Relaxed surfaces of AgPtO2 (P2/m)

Miller indices refer to the conventional cell with roughly a = 5.9 Å, b = 3.1 Å, c = 6.4 Å, beta = 118.8°. A slab's termination, or an adsorbate's site, needn't be the most stable one. Unless it was free, the lattice is the bulk crystal's, which may come from another functional.

A (10-1) slab (6 Ag, 12 O and 6 Pt atoms), relaxed in r2SCAN with the first 8 atoms held:
24
Lattice="3.0792 0 0 0 6.4734 0 0 0 29.2297" pbc="T T F"
O 1.54 0.574 12.611
Pt 0 1.649 13.366
Ag 1.54 4.886 13.366
O 1.54 2.724 14.121
O 0 4.474 15.524
Ag 0 0.041 16.071
Pt 1.54 3.278 16.071
O 0 2.082 16.619
O 1.54 3.582 7.464
Ag 1.54 1.516 7.954
Pt 0 4.652 8.117
O 1.54 5.843 8.713
O 0 1.176 10.108
Ag 0 3.214 10.732
Pt 1.54 6.461 10.665
O 0 5.282 11.257
O 1.54 3.903 18.006
Pt 0 5.08 18.612
Ag 1.54 1.834 18.935
O 1.54 6.165 19.287
Ag 0 5.403 21.482
Pt 1.54 2.144 21.802
O 0 3.35 21.751
O 0 0.945 21.957

A (100) slab (6 Ag, 12 O and 6 Pt atoms), relaxed in r2SCAN with the first 8 atoms held:
24
Lattice="3.0792 0 0 0 6.3158 0 0 0 29.5718" pbc="T T F"
Ag 0 2.977 12.746
Ag 1.54 6.135 12.746
O 0 1.456 14.212
O 1.54 5.667 14.987
Pt 1.54 1.308 15.519
Pt 0 4.466 15.519
O 1.54 3.265 16.051
O 0 1.16 16.826
Ag 1.54 2.65 7.183
Ag 0 0.361 7.45
O 0 4.76 8.62
O 1.54 2.674 9.562
Pt 1.54 4.626 9.947
Pt 0 1.486 10.07
O 1.54 0.259 10.52
O 0 4.491 11.262
Ag 1.54 2.76 18.311
Ag 0 5.916 18.266
O 0 4.386 19.718
O 1.54 2.282 20.58
Pt 0 1.056 20.953
Pt 1.54 4.246 21.044
O 1.54 6.197 21.371
O 0 4.019 22.24

A (20-1) slab (8 Ag, 16 O and 8 Pt atoms), relaxed in r2SCAN with the first 16 atoms held:
32
Lattice="3.0792 0 0 0 11.134 0 0 0 28.0435" pbc="T T F"
O 0 1.869 11.405
O 1.54 4.08 11.782
Pt 0 5.386 11.919
Ag 0 10.953 11.919
O 1.54 6.692 12.056
O 0 8.903 12.433
Ag 1.54 2.557 13.492
Pt 1.54 8.124 13.492
O 0 7.345 14.551
O 1.54 9.556 14.928
Ag 0 5.296 15.065
Pt 0 10.863 15.065
O 1.54 1.035 15.202
O 0 3.246 15.579
Pt 1.54 2.467 16.638
Ag 1.54 8.034 16.638
Ag 1.54 4.328 7.584
O 1.54 9.659 8.801
Pt 0 10.904 9.021
O 1.54 1.044 9.078
Ag 0 6.003 9.168
O 0 3.437 9.299
Pt 1.54 2.614 10.326
Ag 1.54 8.14 10.279
O 0 1.649 17.627
O 1.54 4.039 17.867
Ag 0 10.635 17.906
Pt 0 5.28 17.971
O 1.54 6.515 18.14
O 0 9.079 19.329
Pt 1.54 8.461 20.384
O 0 7.877 21.389
